Relaxed structures from a DFT study of these cases:
- solid Sc(iPr-guan)3; molecular crystal, 2 formula units per primitive cell
- gaseous Sc(iPr-guan)3; 2 formula units per primitive cell

They can include metastable forms, forms that only their symmetry keeps from distorting, and reference structures, such as a clean host or a free molecule. Many lattices were held, and may come from another functional.

The crystal (ScC27H60N9), relaxed in rev-vdW-DF2 with the lattice free:
{"group": "P-1", "cell": {"a": 10.558, "b": 10.97, "c": 16.064, "alpha": 91.34, "beta": 96.54, "gamma": 115.69}, "sites": [["C", "2i", 0.0156, 0.6316, 0.2032], ["C", "2i", 0.0182, 0.3153, 0.654], ["C", "2i", 0.0344, 0.0572, 0.7137], ["C", "2i", 0.0502, 0.9866, 0.635], ["C", "2i", 0.0878, 0.0097, 0.7935], ["C", "2i", 0.1039, 0.3805, 0.0815], ["C", "2i", 0.1341, 0.9456, 0.0366], ["C", "2i", 0.1473, 0.396, 0.3114], ["C", "2i", 0.1475, 0.8668, 0.2672], ["C", "2i", 0.1913, 0.7172, 0.5963], ["C", "2i", 0.2428, 0.0938, 0.0361], ["C", "2i", 0.2493, 0.2651, 0.1401], ["C", "2i", 0.2676, 0.4186, 0.2595], ["C", "2i", 0.285, 0.7867, 0.8217], ["C", "2i", 0.2897, 0.592, 0.5189], ["C", "2i", 0.302, 0.3913, 0.0118], ["C", "2i", 0.3253, 0.0183, 0.4756], ["C", "2i", 0.3285, 0.6934, 0.772], ["C", "2i", 0.3357, 0.248, 0.5069], ["C", "2i", 0.3477, 0.8208, 0.2405], ["C", "2i", 0.3717, 0.6077, 0.8326], ["C", "2i", 0.3732, 0.0987, 0.0004], ["C", "2i", 0.3761, 0.7941, 0.1519], ["C", "2i", 0.4112, 0.4955, 0.3152], ["C", "2i", 0.4115, 0.1714, 0.4707], ["C", "2i", 0.439, 0.7518, 0.6424], ["C", "2i", 0.489, 0.8869, 0.2991], ["H", "2i", 0.0016, 0.6021, 0.3741], ["H", "2i", 0.0172, 0.7691, 0.3947], ["H", "2i", 0.0186, 0.1234, 0.3678], ["H", "2i", 0.0198, 0.0254, 0.5773], ["H", "2i", 0.0217, 0.9006, 0.798], ["H", "2i", 0.0241, 0.5379, 0.2193], ["H", "2i", 0.0315, 0.3454, 0.0213], ["H", "2i", 0.036, 0.939, 0.0577], ["H", "2i", 0.0422, 0.333, 0.1322], ["H", "2i", 0.0423, 0.3367, 0.2742], ["H", "2i", 0.0813, 0.6762, 0.1537], ["H", "2i", 0.0831, 0.066, 0.8497], ["H", "2i", 0.0964, 0.3968, 0.8224], ["H", "2i", 0.0974, 0.6274, 0.6108], ["H", "2i", 0.1037, 0.1671, 0.7144], ["H", "2i", 0.1071, 0.8939, 0.9729], ["H", "2i", 0.1347, 0.3552, 0.672], ["H", "2i", 0.1435, 0.492, 0.091], ["H", "2i", 0.1532, 0.4938, 0.3352], ["H", "2i", 0.1558, 0.3395, 0.366], ["H", "2i", 0.1602, 0.7517, 0.5365], ["H", "2i", 0.1606, 0.002, 0.6357], ["H", "2i", 0.1779, 0.8927, 0.0799], ["H", "2i", 0.193, 0.1435, 0.9936], ["H", "2i", 0.1944, 0.4956, 0.523], ["H", "2i", 0.199, 0.0279, 0.7931], ["H", "2i", 0.1998, 0.7277, 0.8588], ["H", "2i", 0.2204, 0.7989, 0.6459], ["H", "2i", 0.2208, 0.9828, 0.4371], ["H", "2i", 0.2312, 0.2177, 0.4691], ["H", "2i", 0.2356, 0.6231, 0.7276], ["H", "2i", 0.2395, 0.3495, 0.9489], ["H", "2i", 0.2474, 0.8461, 0.7802], ["H", "2i", 0.2636, 0.4843, 0.2091], ["H", "2i", 0.2733, 0.6302, 0.4572], ["H", "2i", 0.2779, 0.7451, 0.1069], ["H", "2i", 0.2813, 0.7224, 0.2643], ["H", "2i", 0.2913, 0.5611, 0.8748], ["H", "2i", 0.31, 0.9953, 0.5411], ["H", "2i", 0.3188, 0.2251, 0.5724], ["H", "2i", 0.3423, 0.0468, 0.9367], ["H", "2i", 0.3447, 0.5033, 0.014], ["H", "2i", 0.3767, 0.8585, 0.8658], ["H", "2i", 0.38, 0.9617, 0.4521], ["H", "2i", 0.3813, 0.5691, 0.5206], ["H", "2i", 0.3841, 0.5262, 0.7984], ["H", "2i", 0.392, 0.3656, 0.0186], ["H", "2i", 0.3969, 0.3586, 0.5061], ["H", "2i", 0.4179, 0.5892, 0.3463], ["H", "2i", 0.4231, 0.0468, 0.0405], ["H", "2i", 0.4248, 0.4309, 0.3635], ["H", "2i", 0.4312, 0.7285, 0.153], ["H", "2i", 0.4443, 0.8907, 0.1277], ["H", "2i", 0.4456, 0.011, 0.7196], ["H", "2i", 0.452, 0.1749, 0.7033], ["H", "2i", 0.4539, 0.2034, 0.9969], ["H", "2i", 0.4713, 0.8977, 0.3645], ["H", "2i", 0.4736, 0.6731, 0.8709], ["H", "2i", 0.485, 0.7982, 0.4899], ["H", "2i", 0.4995, 0.524, 0.2777], ["N", "2i", 0.0607, 0.7293, 0.2757], ["N", "2i", 0.1133, 0.9672, 0.2868], ["N", "2i", 0.2178, 0.3409, 0.0793], ["N", "2i", 0.2516, 0.2886, 0.2229], ["N", "2i", 0.2743, 0.9074, 0.24], ["N", "2i", 0.2814, 0.1631, 0.1204], ["N", "2i", 0.3109, 0.6878, 0.5886], ["N", "2i", 0.4332, 0.2032, 0.384], ["N", "2i", 0.4453, 0.7732, 0.7259], ["Sc", "2i", 0.3183, 0.1259, 0.2547]]}

A free molecule (27 C, 60 H, 9 N and 1 Sc atoms), relaxed in rev-vdW-DF2:
97
pbc="F F F"
H -3.53 1.952 -2.292
H -3.576 1.771 -4.066
H -4.718 0.846 -3.048
H -1.979 -1.587 -3.884
H -2.527 -0.366 -5.075
H -3.722 -1.288 -4.116
H 3.743 2.319 -1.462
H 4.903 2.862 -0.21
H 3.866 4.051 -1.051
H 2.076 3.534 2.173
H 2.749 4.837 1.145
H 3.842 3.704 1.993
H -2.018 -2.433 3.396
H -0.942 -3.123 4.65
H -1.725 -4.192 3.45
H 0.535 -5.055 2.537
H 1.316 -4.045 3.79
H 1.708 -3.785 2.069
H 0.248 -2.005 -4.032
H 1.714 -1.402 -3.223
H 1.399 -0.973 -4.925
H 0.621 2.231 -3.171
H 1.69 1.429 -4.352
H 1.893 1.124 -2.597
H -3.909 2.247 -0.073
H -3.312 1.508 1.431
H -4.989 1.211 0.9
H -3.347 -2.051 0.115
H -2.859 -1.06 1.513
H -4.595 -1.237 1.096
H 4.459 -1.5 1.309
H 3.217 -0.561 2.181
H 2.717 -1.793 0.994
H 4.028 0.138 -2.023
H 3.317 -1.412 -1.515
H 4.998 -1.018 -1.07
H -0.161 3.752 2.496
H -1.629 3.11 1.722
H -1.206 4.833 1.534
H -0.337 3.458 -1.829
H -1.391 4.586 -0.934
H -1.696 2.82 -0.869
H 1.824 0.228 3.47
H 0.87 1.148 4.666
H 0.776 1.562 2.923
H -2.48 -0.241 3.759
H -1.803 1.312 3.212
H -1.579 0.792 4.903
H -1.977 -3.305 -0.766
H -1.034 -4.426 -1.784
H -0.831 -2.653 -1.964
H 1.714 -3.116 -1.627
H 2.274 -3.892 -0.127
H 1.377 -4.844 -1.342
H -0.584 0.374 -4.228
H -4.147 -0.061 -1.076
H 4.185 0.825 0.404
H 0.811 4.202 0.206
H -0.131 -1.093 4.141
H -0.135 -4.247 0.552
N -2.693 0.178 -3.019
N 2.844 2.862 0.348
N -0.151 -3.04 2.671
N -0.455 -0.118 -2.18
N -2.102 0.287 -0.687
N 2.146 0.599 -0.091
N 0.555 2.119 0.422
N -0.374 -0.717 2.079
N 0.23 -2.171 0.459
C -3.681 1.231 -3.104
C -2.725 -0.807 -4.078
C 3.893 3.024 -0.635
C 2.873 3.783 1.463
C -1.257 -3.199 3.591
C 0.897 -4.032 2.764
C 0.924 -1.141 -3.945
C 1.157 1.298 -3.396
C -3.952 1.341 0.551
C -3.577 -1.138 0.683
C 3.47 -1.021 1.215
C 3.989 -0.597 -1.205
C -0.791 3.814 1.596
C -0.914 3.593 -0.902
C 0.863 0.735 3.643
C -1.621 0.44 3.86
C -0.999 -3.467 -1.242
C 1.451 -3.858 -0.856
C 0.183 0.115 -3.475
C -3.473 0.102 -0.214
C 3.48 0.03 0.098
C -0.005 3.466 0.327
C -0.307 -0.24 3.46
C 0.122 -3.474 -0.196
C -1.762 0.117 -1.975
C 1.861 1.872 0.228
C -0.099 -1.988 1.748
Sc 0 0 0
